Relaxed structures: AgZn with In on 5 of 10 Zn sites

The cell and atoms relaxed within their starting symmetry. The learned potential PET-MAD chose the sites of any additives.

The crystal (Ag10In5Zn5), relaxed in r2SCAN:
{"group": "P-1", "cell": {"a": 7.102, "b": 7.377, "c": 7.731, "alpha": 93.18, "beta": 98.39, "gamma": 114.26}, "sites": [["Ag", "2i", 0.0495, 0.1894, 0.2065], ["Ag", "2i", 0.1782, 0.2499, 0.8683], ["Ag", "2i", 0.2054, 0.7764, 0.3659], ["Ag", "2i", 0.4143, 0.2085, 0.414], ["Ag", "2i", 0.419, 0.6815, 0.9127], ["In", "1c", 0, 0.5, 0], ["In", "2i", 0.1951, 0.4455, 0.5484], ["In", "2i", 0.3784, 0.0167, 0.7366], ["Zn", "1b", 0, 0, 0.5], ["Zn", "2i", 0.241, 0.9636, 0.0757], ["Zn", "2i", 0.4053, 0.5418, 0.2372]]}
